Relaxed surfaces of AuS2Ta14 (I4/mmm)

Miller indices refer to the conventional cell with roughly a = 3.3 Å, c = 56.5 Å. A slab's termination, or an adsorbate's site, needn't be the most stable one. Unless it was free, the lattice is the bulk crystal's, which may come from another functional.

A (114) slab (5 Au, 10 S and 70 Ta atoms), relaxed in r2SCAN with the first 35 atoms held:
85
Lattice="4.6356 0 0 2.3178 29.1978 0 0 0 27.8524" pbc="T T F"
Au 2.318 28.462 11.638
Ta 2.318 14.689 11.771
S 4.636 1.683 12.027
Ta 4.636 16.35 12.038
Ta 2.318 2.749 12.198
Ta 2.318 17.985 12.301
Ta 4.636 4.48 12.477
Ta 4.636 19.638 12.566
Ta 2.318 6.05 12.729
Ta 2.318 21.308 12.835
Ta 4.636 7.72 12.998
Ta 4.636 22.878 13.087
Ta 2.318 9.373 13.263
Ta 2.318 24.609 13.366
Ta 4.636 11.007 13.526
S 4.636 25.675 13.537
Ta 2.318 12.669 13.793
Au 4.636 28.094 13.926
Ta 4.636 14.321 14.059
S 2.318 1.315 14.315
Ta 2.318 15.982 14.326
Ta 4.636 2.381 14.487
Ta 4.636 17.617 14.589
Ta 2.318 4.112 14.765
Ta 2.318 19.27 14.855
Ta 4.636 5.682 15.017
Ta 4.636 20.94 15.123
Ta 2.318 7.352 15.286
Ta 2.318 22.51 15.376
Ta 4.636 9.005 15.552
Ta 4.636 24.241 15.654
Ta 2.318 10.639 15.815
S 2.318 25.307 15.826
Ta 4.636 12.301 16.082
Au 2.318 27.726 16.215
S 4.635 3.141 7.241
Ta 2.318 3.877 7.793
Ta 4.636 5.552 7.888
Ta 2.318 6.948 8.235
Ta 4.636 8.613 8.502
Ta 2.318 10.174 8.766
Ta 4.636 11.787 9.033
Ta 2.318 13.446 9.298
Ta 4.636 15.039 9.565
S 2.318 2.224 9.708
Ta 2.318 16.715 9.835
Ta 4.635 3.226 9.937
Ta 4.636 18.316 10.089
Ta 2.318 4.926 10.197
Ta 2.318 19.948 10.337
Ta 4.635 6.535 10.477
Ta 4.635 21.594 10.596
Ta 2.318 8.158 10.734
Ta 2.318 23.009 10.681
Au 4.636 27.545 10.693
S 2.318 25.453 10.878
Ta 4.636 9.792 10.995
Ta 2.318 11.42 11.243
Ta 4.635 24.78 11.202
Ta 4.636 13.053 11.51
Ta 2.318 13.937 16.342
Ta 4.636 15.57 16.61
Ta 2.318 2.21 16.651
Ta 2.318 17.198 16.857
S 4.636 1.537 16.974
Ta 4.636 18.832 17.119
Ta 4.636 3.981 17.171
Au 4.636 28.642 17.16
Ta 2.318 5.396 17.256
Ta 2.318 20.455 17.376
Ta 4.636 7.042 17.515
Ta 4.636 22.064 17.655
Ta 2.318 8.674 17.763
Ta 2.318 23.764 17.915
Ta 4.636 10.275 18.017
S 4.636 24.766 18.144
Ta 2.318 11.951 18.288
Ta 4.636 13.544 18.555
Ta 2.318 15.203 18.819
Ta 4.636 16.816 19.087
Ta 2.318 18.377 19.35
Ta 4.636 20.042 19.618
Ta 2.318 21.438 19.965
Ta 4.636 23.113 20.06
S 2.318 23.849 20.611

A (112) slab (5 Au, 10 S and 70 Ta atoms), relaxed in r2SCAN with the first 31 atoms held:
85
Lattice="4.6356 0 0 0 28.9205 0 0 0 26.2554" pbc="T T F"
Ta 0 16.693 11.117
Ta 2.318 18.343 11.25
Ta 0 20.012 11.384
Ta 2.318 21.698 11.52
Ta 0 23.283 11.647
Ta 2.318 25.03 11.788
S 0 26.107 11.874
Au 0 28.549 12.071
S 0 2.071 12.267
Ta 2.318 3.147 12.354
Ta 0 4.895 12.494
Ta 2.318 6.479 12.622
Ta 0 8.165 12.757
Ta 2.318 9.834 12.891
Ta 0 11.485 13.024
Ta 2.318 13.162 13.159
Ta 0 14.83 13.293
Ta 2.318 16.507 13.428
Ta 0 18.158 13.56
Ta 2.318 19.826 13.695
Ta 0 21.512 13.83
Ta 2.318 23.097 13.958
Ta 0 24.845 14.098
S 2.318 25.921 14.185
Au 2.318 28.363 14.381
S 2.318 1.885 14.577
Ta 0 2.961 14.664
Ta 2.318 4.709 14.804
Ta 0 6.294 14.932
Ta 2.318 7.98 15.067
Ta 0 9.648 15.202
S 0 3.166 7.324
Ta 0 5.604 7.843
Ta 2.318 3.926 7.863
Ta 2.318 7.026 8.071
Ta 0 8.705 8.209
Ta 2.318 10.286 8.351
Ta 0 11.912 8.481
Ta 2.318 13.593 8.618
Ta 0 15.195 8.75
Ta 2.318 16.889 8.887
Ta 0 18.517 9.023
Ta 2.318 20.138 9.139
S 2.318 25.773 9.214
Au 0 0.403 9.335
Ta 0 21.829 9.275
Ta 2.318 23.281 9.264
Ta 0 24.983 9.622
S 2.318 2.49 9.904
Ta 0 3.369 10.009
Ta 2.318 5.175 10.188
Ta 0 6.794 10.344
Ta 2.318 8.426 10.465
Ta 0 10.082 10.597
Ta 2.318 11.724 10.718
Au 2.318 28.541 10.672
Ta 0 13.372 10.85
Ta 2.318 15.035 10.982
Ta 2.318 11.302 15.334
Ta 0 12.958 15.469
Ta 2.318 14.621 15.601
Au 0 28.841 15.574
Ta 0 16.272 15.737
Ta 2.318 17.917 15.855
Ta 0 19.571 15.988
Ta 2.318 21.21 16.112
Ta 0 22.838 16.262
Ta 2.318 24.558 16.4
S 0 25.592 16.535
Ta 2.318 3.017 16.838
Ta 0 4.705 17.176
Ta 2.318 6.162 17.174
S 0 2.212 17.278
Ta 0 7.852 17.309
Ta 2.318 9.478 17.426
Ta 0 11.106 17.563
Ta 2.318 12.801 17.702
Ta 0 14.401 17.833
Ta 2.318 16.087 17.968
Ta 0 17.716 18.103
Ta 2.318 19.297 18.244
Ta 0 20.984 18.378
Ta 2.318 22.408 18.61
Ta 0 24.089 18.571
S 2.318 24.863 19.068

A (116) slab (5 Au, 10 S and 70 Ta atoms), relaxed in r2SCAN with the first 46 atoms held:
85
Lattice="4.6356 0 0 0 29.6542 0 0 0 29.5232" pbc="T T F"
Ta 2.318 11.019 11.918
S 0 1.295 11.956
Ta 0 21.342 12.023
Ta 2.318 2.345 12.21
Ta 0 12.655 12.312
Ta 2.318 22.888 12.396
Ta 0 4.049 12.621
Ta 2.318 14.282 12.705
Ta 0 24.592 12.807
Ta 2.318 5.594 12.993
Ta 0 15.918 13.099
S 2.318 25.642 13.06
Ta 0 7.239 13.39
Ta 2.318 17.527 13.487
Au 2.318 28.024 13.635
Ta 2.318 8.866 13.783
Ta 0 19.155 13.88
S 2.318 0.751 14.21
Ta 0 10.476 14.171
Ta 2.318 20.799 14.277
Ta 0 1.801 14.463
Ta 2.318 12.111 14.565
Ta 0 22.344 14.649
Ta 2.318 3.505 14.874
Ta 0 13.738 14.958
Ta 2.318 24.049 15.06
Ta 0 5.051 15.247
S 0 25.098 15.314
Ta 2.318 15.374 15.352
Ta 2.318 6.695 15.643
Ta 0 16.984 15.741
Au 0 27.48 15.888
Ta 0 8.323 16.036
Ta 2.318 18.611 16.133
Ta 2.318 9.932 16.424
S 0 0.208 16.463
Ta 0 20.255 16.53
Ta 2.318 1.258 16.716
Ta 0 11.568 16.819
Ta 2.318 21.801 16.903
Ta 0 2.962 17.127
Ta 2.318 13.195 17.211
Ta 0 23.505 17.314
Ta 2.318 4.507 17.5
Ta 0 14.831 17.606
S 2.318 24.555 17.567
S 0 3.093 7.3
Ta 2.318 3.789 7.903
Ta 0 5.449 8.127
Ta 2.318 6.82 8.578
Ta 0 8.455 8.971
Ta 2.318 9.998 9.345
S 2.318 1.98 9.677
Ta 0 11.577 9.747
Ta 0 2.983 9.972
Ta 2.318 13.212 10.154
Ta 2.318 4.663 10.382
Ta 0 14.802 10.537
Ta 0 6.241 10.783
Ta 2.318 16.442 10.934
Au 2.318 28.954 11.09
Ta 2.318 7.839 11.166
Ta 0 18.071 11.329
Ta 0 9.442 11.55
Ta 2.318 19.685 11.692
Au 0 27.527 11.997
Au 2.318 28.153 17.189
Ta 0 6.164 17.826
Ta 2.318 16.408 17.973
Ta 2.318 7.777 18.192
Ta 0 18.012 18.356
Ta 0 9.409 18.588
Ta 2.318 19.609 18.743
Ta 2.318 11.046 18.986
Ta 0 21.185 19.145
Ta 0 12.635 19.37
Ta 2.318 22.847 19.557
Ta 2.318 14.27 19.776
S 0 23.829 19.839
Ta 0 15.851 20.177
Ta 2.318 17.389 20.555
Ta 0 19.02 20.949
Ta 2.318 20.389 21.403
Ta 0 22.045 21.629
S 2.318 22.743 22.237

A (107) slab (4 Au, 8 S and 56 Ta atoms), relaxed in r2SCAN with the first 27 atoms held:
68
Lattice="3.2779 0 0 -1.6389 31.0265 0 0 0 27.1556" pbc="T T F"
Ta 1.639 1.462 11.37
Ta 1.639 19.433 11.466
Au 1.639 28.602 11.588
Ta 0 6.745 11.709
Ta 0 24.717 11.805
Ta 1.639 12.009 12.04
Ta 0 17.271 12.37
S 1.639 30.879 12.494
Ta 1.639 4.568 12.606
Ta 1.639 22.482 12.68
Ta 0 9.839 12.94
Ta 1.639 15.127 13.281
Ta 0 2.485 13.541
Ta 0 20.398 13.614
S 1.639 25.114 13.727
Ta 1.639 7.695 13.851
Ta 0 12.958 14.181
Ta 1.639 0.25 14.416
Ta 1.639 18.221 14.512
Au 1.639 27.39 14.633
Ta 0 5.533 14.754
Ta 0 23.504 14.851
Ta 1.639 10.797 15.085
Ta 0 16.059 15.416
S 1.639 29.667 15.539
Ta 1.639 3.356 15.652
Ta 1.639 21.27 15.725
S 1.639 24.43 7.252
Ta 0 5.069 7.595
Ta 1.639 10.285 7.939
Au 1.639 27.817 8.091
Ta 0 15.49 8.272
Ta 1.639 2.998 8.384
Ta 0 8.128 8.601
Ta 1.639 20.666 8.58
Ta 0 25.662 8.641
Ta 1.639 13.338 8.939
Ta 0 18.561 9.294
S 0 1.272 9.383
Ta 1.639 5.894 9.558
Ta 1.639 23.591 9.589
Ta 0 11.099 9.88
Ta 1.639 16.341 10.202
Ta 0 3.748 10.456
Ta 0 21.54 10.56
Ta 1.639 8.931 10.747
S 1.639 26.207 10.653
Ta 0 14.183 11.073
Ta 0 8.618 16.049
Ta 1.639 13.882 16.386
Ta 0 1.283 16.575
Ta 0 19.133 16.68
S 1.639 23.762 16.835
Ta 1.639 6.464 16.923
Ta 0 11.714 17.25
Au 1.64 27.345 17.361
Ta 0 30.125 17.457
Ta 1.639 16.938 17.554
Ta 0 4.231 17.824
Ta 0 22.036 17.796
Ta 1.639 9.483 18.179
Ta 1.639 2.121 18.535
Ta 0 14.717 18.518
Ta 0 7.327 18.84
Ta 1.639 19.959 18.793
S 1.639 29.18 19.008
Ta 1.639 12.561 19.18
Ta 0 17.832 19.466

A (101) slab (4 Au, 8 S and 56 Ta atoms), relaxed in r2SCAN with the first 26 atoms held:
68
Lattice="3.2779 0 0 -1.6389 28.874 0 0 0 27.5896" pbc="T T F"
Ta 1.639 16.627 11.483
Ta 1.639 19.951 11.672
Ta 1.639 23.227 11.859
S 1.639 26.056 12.019
Au 1.639 28.502 12.159
S 0 2.074 12.298
Ta 0 4.902 12.458
Ta 0 8.178 12.645
Ta 0 11.503 12.834
Ta 0 14.854 13.024
Ta 0 18.187 13.214
Ta 0 21.547 13.405
Ta 0 24.885 13.594
Ta 1.639 3.059 13.995
Ta 1.639 6.397 14.185
Ta 1.639 9.757 14.376
Ta 1.639 13.09 14.565
Ta 1.639 16.441 14.756
Ta 1.639 19.765 14.945
Ta 1.639 23.041 15.131
S 1.639 25.87 15.292
Au 1.639 28.316 15.431
S 0 1.888 15.57
Ta 0 4.716 15.731
Ta 0 7.992 15.917
Ta 0 11.317 16.106
Ta 1.639 3.726 7.707
Ta 1.639 6.72 7.735
Ta 1.639 10.118 7.984
Ta 1.639 13.471 8.182
Ta 1.639 16.798 8.389
Ta 1.639 20.09 8.569
S 1.639 26.07 8.686
Ta 1.639 23.401 8.837
S 0 2.223 9
Ta 0 5.116 9.255
Ta 0 8.355 9.292
Au 1.639 28.577 9.286
Ta 0 11.704 9.491
Ta 0 15.048 9.716
Ta 0 18.374 9.918
Ta 0 21.706 10.123
Ta 0 25.141 10.256
Ta 1.639 3.184 10.72
Ta 1.639 6.642 10.926
Ta 1.639 9.939 11.033
Ta 1.639 13.274 11.247
Ta 0 14.67 16.343
Ta 0 18.005 16.556
Ta 0 21.302 16.663
Ta 0 24.76 16.87
Ta 1.639 2.803 17.334
Ta 1.639 6.237 17.467
Ta 1.639 9.57 17.671
Ta 1.639 12.896 17.874
Ta 1.639 16.24 18.099
Ta 1.639 19.588 18.297
Ta 1.639 22.828 18.334
Au 1.639 28.241 18.303
S 1.639 25.72 18.589
Ta 0 4.543 18.753
S 0 1.874 18.904
Ta 0 7.853 19.02
Ta 0 11.146 19.2
Ta 0 14.472 19.408
Ta 0 17.825 19.605
Ta 0 21.224 19.855
Ta 0 24.218 19.883

A (103) slab (4 Au, 8 S and 56 Ta atoms), relaxed in r2SCAN with the first 35 atoms held:
68
Lattice="3.2779 0 0 -1.6389 29.2437 0 0 0 29.869" pbc="T T F"
Au 1.639 27.59 11.703
Ta 1.639 8.715 11.809
S 0 0.762 12.115
Ta 0 20.54 12.163
Ta 1.639 12.006 12.37
Ta 0 3.555 12.592
Ta 0 23.835 12.725
Ta 1.639 15.314 12.935
Ta 0 6.789 13.143
Ta 1.639 18.597 13.495
Ta 0 10.072 13.703
Ta 1.639 1.551 13.912
Ta 1.639 21.831 14.046
Ta 0 13.38 14.267
Ta 1.639 4.846 14.474
S 1.639 24.624 14.523
Ta 0 16.671 14.829
Au 1.639 27.039 14.935
Ta 1.639 8.164 15.04
S 0 0.211 15.346
Ta 0 19.989 15.395
Ta 1.639 11.455 15.602
Ta 0 3.003 15.823
Ta 0 23.284 15.957
Ta 1.639 14.763 16.166
Ta 0 6.238 16.374
Ta 1.639 18.046 16.726
Ta 0 9.521 16.934
Ta 1.639 1 17.144
Ta 1.639 21.28 17.277
Ta 0 12.829 17.499
Ta 1.639 4.295 17.706
S 1.639 24.073 17.754
Ta 0 16.12 18.06
Au 1.639 26.488 18.166
S 0 3.253 5.389
Ta 1.639 3.249 7.067
Ta 1.639 5.914 8.162
Au 0 1.453 8.527
Ta 1.639 9.293 8.756
Ta 1.639 12.532 9.327
Ta 0 4.138 9.356
Ta 0 7.389 9.862
Ta 1.639 15.824 9.89
Ta 1.639 19.103 10.438
Ta 0 10.652 10.463
Ta 1.639 2.2 10.772
Ta 0 13.941 11.017
Ta 1.639 22.34 11.029
Ta 1.639 5.452 11.221
S 1.639 24.992 11.279
Ta 0 17.234 11.574
Ta 1.639 7.6 18.297
Ta 0 19.36 18.591
S 1.639 29.09 18.59
Ta 0 2.502 18.845
Ta 1.639 10.89 18.851
Ta 0 22.692 19.165
Ta 0 5.726 19.435
Ta 1.639 14.185 19.421
Ta 0 9.006 19.982
Ta 1.639 17.458 19.994
Ta 1.639 20.611 20.434
Ta 0 12.288 20.542
Ta 0 15.574 21.107
S 1.639 23.216 21.101
Ta 0 18.812 21.819
Ta 0 21.6 22.236

A (107) slab (4 Au, 8 S and 56 Ta atoms), relaxed in r2SCAN with the first 27 atoms held:
68
Lattice="3.2779 0 0 -1.6389 31.0265 0 0 0 26.8217" pbc="T T F"
Ta 0 14.17 11.136
Ta 1.639 1.462 11.37
Ta 1.639 19.433 11.466
Au 1.639 28.602 11.588
Ta 0 6.745 11.709
Ta 0 24.717 11.805
Ta 1.639 12.009 12.04
Ta 0 17.271 12.37
S 1.639 30.879 12.494
Ta 1.639 4.568 12.606
Ta 1.639 22.482 12.68
Ta 0 9.839 12.94
Ta 1.639 15.127 13.281
Ta 0 2.485 13.541
Ta 0 20.398 13.614
S 1.639 25.114 13.727
Ta 1.639 7.695 13.851
Ta 0 12.958 14.181
Ta 1.639 0.25 14.416
Ta 1.639 18.221 14.512
Au 1.639 27.39 14.633
Ta 0 5.533 14.754
Ta 0 23.504 14.851
Ta 1.639 10.797 15.085
Ta 0 16.059 15.416
S 1.639 29.667 15.539
Ta 1.639 3.356 15.652
S 1.639 26.686 7.094
Ta 0 5.057 7.598
Ta 0 22.808 7.7
Ta 1.639 10.277 7.938
Ta 0 15.486 8.311
Ta 1.639 2.984 8.39
Ta 1.639 20.696 8.416
Ta 0 8.119 8.595
Ta 0 25.75 8.637
Au 1.639 28.442 8.876
Ta 1.639 13.329 8.975
Ta 0 18.553 9.303
S 0 1.255 9.385
Ta 1.639 5.886 9.559
Ta 1.639 23.623 9.665
Ta 0 11.094 9.878
Ta 1.639 16.331 10.234
Ta 0 3.744 10.46
Ta 0 21.556 10.554
S 1.639 26.152 10.599
Ta 1.639 8.929 10.741
Ta 1.639 21.231 15.76
Ta 0 8.623 16.047
Ta 1.639 13.906 16.35
Ta 0 1.282 16.57
Ta 0 19.101 16.655
S 1.639 23.735 16.841
Ta 1.639 6.465 16.921
Ta 0 11.703 17.226
Au 1.639 27.338 17.373
Ta 0 30.125 17.462
Ta 1.639 16.878 17.584
Ta 0 4.231 17.823
Ta 0 22.005 17.834
Ta 1.639 9.483 18.18
Ta 1.639 2.119 18.53
Ta 0 14.74 18.463
Ta 1.639 19.928 18.615
Ta 0 7.331 18.838
S 1.639 29.203 19.018
Ta 1.639 12.616 19.128
